Relaxed structures from a DFT study of these cases:
- pseudomorphic Ni on bare WC(0001), ending in W
- Ni (Fm-3m)

They can include metastable forms and reference structures, such as a clean host or a free molecule. Learned potentials proposed many of the starting structures, and made any amorphous part.

Whole layers (C3NiW4, net moment 0.3 μB), relaxed in r2SCAN+rVV10 with the first 3 atoms held:
8
Lattice="2.5176 1.4536 0 -2.5176 1.4536 0 0 0 30.5" pbc="T T F"
W 0 0 2
C -0.839 1.454 3.416
W 0 0 4.833
C -0.839 1.454 6.254
W 0 0 7.669
C -0.839 1.454 9.092
W 0 0 10.492
Ni 0.839 1.454 12.389

Whole layers (C3NiW4, net moment 0.6 μB), relaxed in r2SCAN+rVV10 with the first 3 atoms held:
8
Lattice="2.5176 1.4536 0 -2.5176 1.4536 0 0 0 30.5" pbc="T T F"
W 0 0 2
C -0.839 1.454 3.416
W 0 0 4.833
C -0.839 1.453 6.247
W -2.517 1.454 7.67
C -0.838 1.453 9.084
W -2.516 1.453 10.489
Ni -0.837 1.453 12.37

Whole layers (C3NiW4), relaxed in PBEsol with the first 3 atoms held:
8
Lattice="2.5176 1.4536 0 -2.5176 1.4536 0 0 0 30.5" pbc="T T F"
W 0 0 2
C -0.839 1.454 3.416
W 0 0 4.833
C -0.839 1.453 6.242
W -0.001 2.906 7.661
C -0.84 1.452 9.068
W -0.001 2.906 10.472
Ni -0.84 1.452 12.31

Whole layers (C3NiW4), relaxed in rev-vdW-DF2 with the first 3 atoms held:
8
Lattice="2.5176 1.4536 0 -2.5176 1.4536 0 0 0 30.5" pbc="T T F"
W 0 0 2
C -0.839 1.454 3.416
W 0 0 4.833
C -0.839 1.454 6.253
W 0 0.001 7.683
C -0.839 1.454 9.101
W 0 0.001 10.516
Ni -0.839 1.454 12.383

Whole layers (C3NiW4), relaxed in RPBE with the first 3 atoms held:
8
Lattice="2.5176 1.4536 0 -2.5176 1.4536 0 0 0 30.5" pbc="T T F"
W 0 0 2
C -0.839 1.454 3.416
W 0 0 4.833
C -0.839 1.454 6.265
W 0 0 7.704
C -0.839 1.454 9.135
W 0 0 10.556
Ni -0.839 1.453 12.468

Whole layers (C3Ni2W4, net moment 1.4 μB), relaxed in r2SCAN+rVV10 with the first 3 atoms held:
9
Lattice="2.5176 1.4536 0 -2.5176 1.4536 0 0 0 30.5" pbc="T T F"
W 0 0 2
C -0.839 1.454 3.416
W 0 0 4.833
C -0.839 1.452 6.249
W 0 2.905 7.67
C -0.839 1.451 9.089
W 0 2.904 10.481
Ni -0.839 1.45 12.444
Ni 0.839 1.45 14.181

Whole layers (C3Ni2W4, net moment 1.4 μB), relaxed in r2SCAN+rVV10 with the first 3 atoms held:
9
Lattice="2.5176 1.4536 0 -2.5176 1.4536 0 0 0 30.5" pbc="T T F"
W 0 0 2
C -0.839 1.454 3.416
W 0 0 4.833
C -0.839 1.454 6.248
W 0 0 7.671
C -0.839 1.454 9.085
W 0 0 10.482
Ni -0.84 1.454 12.41
Ni 2.516 1.454 14.138

Whole layers (C3Ni2W4, net moment 1.5 μB), relaxed in r2SCAN+rVV10 with the first 3 atoms held:
9
Lattice="2.5176 1.4536 0 -2.5176 1.4536 0 0 0 30.5" pbc="T T F"
W 0 0 2
C -0.839 1.454 3.416
W 0 0 4.833
C -0.839 1.454 6.252
W 0 0.001 7.668
C -0.839 1.454 9.092
W -2.517 1.453 10.481
Ni 0.84 1.453 12.511
Ni -0.839 1.453 14.238

Whole layers (C3Ni2W4, net moment 1.5 μB), relaxed in r2SCAN+rVV10 with the first 3 atoms held:
9
Lattice="2.5176 1.4536 0 -2.5176 1.4536 0 0 0 30.5" pbc="T T F"
W 0 0 2
C -0.839 1.454 3.416
W 0 0 4.833
C -0.839 1.454 6.253
W 0 0 7.67
C -0.839 1.454 9.092
W 0 0 10.484
Ni 0.84 1.453 12.485
Ni -2.517 1.453 14.207

Whole layers (C3Ni2W4, net moment 1.1 μB), relaxed in PBEsol with the first 3 atoms held:
9
Lattice="2.5176 1.4536 0 -2.5176 1.4536 0 0 0 30.5" pbc="T T F"
W 0 0 2
C -0.839 1.454 3.416
W 0 0 4.833
C -0.839 1.454 6.241
W 0 0 7.663
C -0.839 1.454 9.068
W 0 0 10.467
Ni -0.839 1.454 12.379
Ni 0 0 14.099

Whole layers (C3Ni2W4, net moment 1.1 μB), relaxed in rev-vdW-DF2 with the first 3 atoms held:
9
Lattice="2.5176 1.4536 0 -2.5176 1.4536 0 0 0 30.5" pbc="T T F"
W 0 0 2
C -0.839 1.454 3.416
W 0 0 4.833
C -0.839 1.454 6.253
W 0 0.001 7.685
C -0.839 1.454 9.1
W 0 0.001 10.511
Ni -0.839 1.454 12.446
Ni 0 0.001 14.215

Whole layers (C3Ni2W4, net moment 1.2 μB), relaxed in RPBE with the first 3 atoms held:
9
Lattice="2.5176 1.4536 0 -2.5176 1.4536 0 0 0 30.5" pbc="T T F"
W 0 0 2
C -0.839 1.454 3.416
W 0 0 4.833
C -0.839 1.453 6.265
W 0 0 7.706
C -0.839 1.453 9.136
W 2.518 1.453 10.551
Ni -0.839 1.453 12.537
Ni 0 0 14.383

Whole layers (C3Ni3W4, net moment 2.4 μB), relaxed in r2SCAN+rVV10 with the first 3 atoms held:
10
Lattice="2.5176 1.4536 0 -2.5176 1.4536 0 0 0 30.5" pbc="T T F"
W 0 0 2
C -0.839 1.454 3.416
W 0 0 4.833
C -0.839 1.454 6.248
W 0.001 0 7.67
C -0.839 1.454 9.086
W -2.517 1.453 10.483
Ni -0.838 1.453 12.43
Ni 0.001 2.906 14.214
Ni 0.84 1.452 15.937

Whole layers (C3Ni3W4, net moment 2.3 μB), relaxed in r2SCAN+rVV10 with the first 3 atoms held:
10
Lattice="2.5176 1.4536 0 -2.5176 1.4536 0 0 0 30.5" pbc="T T F"
W 0 0 2
C -0.839 1.454 3.416
W 0 0 4.833
C -0.839 1.454 6.247
W 0 0 7.671
C -0.839 1.454 9.084
W 0 0 10.483
Ni -0.839 1.454 12.423
Ni 0.001 0 14.188
Ni -0.839 1.454 15.901

Whole layers (C3Ni3W4, net moment 2.5 μB), relaxed in r2SCAN+rVV10 with the first 3 atoms held:
10
Lattice="2.5176 1.4536 0 -2.5176 1.4536 0 0 0 30.5" pbc="T T F"
W 0 0 2
C -0.839 1.454 3.416
W 0 0 4.833
C -0.839 1.453 6.249
W 0 2.906 7.67
C -0.839 1.452 9.09
W 0 2.905 10.482
Ni -0.838 1.452 12.46
Ni 0.84 1.452 14.266
Ni 0.002 2.906 15.991

Whole layers (C3Ni3W4, net moment 2.4 μB), relaxed in r2SCAN+rVV10 with the first 3 atoms held:
10
Lattice="2.5176 1.4536 0 -2.5176 1.4536 0 0 0 30.5" pbc="T T F"
W 0 0 2
C -0.839 1.454 3.416
W 0 0 4.833
C -0.839 1.454 6.248
W 0 0 7.67
C -0.839 1.454 9.089
W 0 0 10.483
Ni -0.86 1.453 12.451
Ni 0.922 1.454 14.26
Ni -0.771 1.454 15.884

Whole layers (C3Ni3W4, net moment 2.5 μB), relaxed in r2SCAN+rVV10 with the first 3 atoms held:
10
Lattice="2.5176 1.4536 0 -2.5176 1.4536 0 0 0 30.5" pbc="T T F"
W 0 0 2
C -0.839 1.454 3.416
W 0 0 4.833
C -0.839 1.453 6.249
W -2.517 1.453 7.67
C -0.838 1.453 9.09
W -2.517 1.453 10.482
Ni -0.837 1.453 12.458
Ni 0.839 1.453 14.241
Ni -0.844 1.455 15.953

Whole layers (C3Ni3W4, net moment 2.5 μB), relaxed in r2SCAN+rVV10 with the first 3 atoms held:
10
Lattice="2.5176 1.4536 0 -2.5176 1.4536 0 0 0 30.5" pbc="T T F"
W 0 0 2
C -0.839 1.454 3.416
W 0 0 4.833
C -0.839 1.454 6.253
W 0 0 7.67
C -0.84 1.455 9.092
W -0.001 0.001 10.484
Ni 0.838 1.454 12.496
Ni -0.012 0.02 14.252
Ni 0.846 1.44 15.891

Whole layers (C3Ni3W4, net moment 2.6 μB), relaxed in r2SCAN+rVV10 with the first 3 atoms held:
10
Lattice="2.5176 1.4536 0 -2.5176 1.4536 0 0 0 30.5" pbc="T T F"
W 0 0 2
C -0.839 1.454 3.416
W 0 0 4.833
C -0.839 1.454 6.253
W 0 0 7.67
C -0.839 1.454 9.091
W 0 0 10.484
Ni 0.839 1.454 12.497
Ni 2.517 1.454 14.264
Ni -0.84 1.454 15.974

Whole layers (C3Ni3W4, net moment 2.5 μB), relaxed in r2SCAN+rVV10 with the first 3 atoms held:
10
Lattice="2.5176 1.4536 0 -2.5176 1.4536 0 0 0 30.5" pbc="T T F"
W 0 0 2
C -0.839 1.454 3.416
W 0 0 4.833
C -0.839 1.454 6.253
W 0 2.907 7.669
C -0.84 1.453 9.094
W 0.001 0.003 10.484
Ni 0.815 1.411 12.513
Ni -0.813 1.5 14.297
Ni 0.86 1.493 15.919

Whole layers (C3Ni3W4, net moment 2.6 μB), relaxed in r2SCAN+rVV10 with the first 3 atoms held:
10
Lattice="2.5176 1.4536 0 -2.5176 1.4536 0 0 0 30.5" pbc="T T F"
W 0 0 2
C -0.839 1.454 3.416
W 0 0 4.833
C -0.839 1.454 6.252
W 0 0 7.669
C -0.84 1.454 9.094
W 2.517 1.454 10.484
Ni 0.839 1.454 12.523
Ni -0.838 1.454 14.31
Ni -2.516 1.454 16.027

Whole layers (C3Ni3W4, net moment 1.7 μB), relaxed in PBEsol with the first 3 atoms held:
10
Lattice="2.5176 1.4536 0 -2.5176 1.4536 0 0 0 30.5" pbc="T T F"
W 0 0 2
C -0.839 1.454 3.416
W 0 0 4.833
C -0.839 1.454 6.241
W 0 0 7.662
C -0.839 1.453 9.069
W 2.517 1.453 10.468
Ni -0.84 1.453 12.385
Ni 2.517 1.453 14.14
Ni -0.84 1.453 15.779

Whole layers (C3Ni3W4, net moment 1.6 μB), relaxed in rev-vdW-DF2 with the first 3 atoms held:
10
Lattice="2.5176 1.4536 0 -2.5176 1.4536 0 0 0 30.5" pbc="T T F"
W 0 0 2
C -0.839 1.454 3.416
W 0 0 4.833
C -0.839 1.454 6.253
W 0 0 7.685
C -0.839 1.454 9.101
W 0 0 10.512
Ni -0.839 1.453 12.451
Ni 0 0 14.252
Ni -0.839 1.453 15.931

Whole layers (C3Ni3W4, net moment 1.8 μB), relaxed in RPBE with the first 3 atoms held:
10
Lattice="2.5176 1.4536 0 -2.5176 1.4536 0 0 0 30.5" pbc="T T F"
W 0 0 2
C -0.839 1.454 3.416
W 0 0 4.833
C -0.839 1.454 6.265
W 0 0 7.706
C -0.839 1.454 9.137
W 0 0 10.553
Ni -0.839 1.453 12.543
Ni 0 0 14.44
Ni -0.839 1.453 16.19
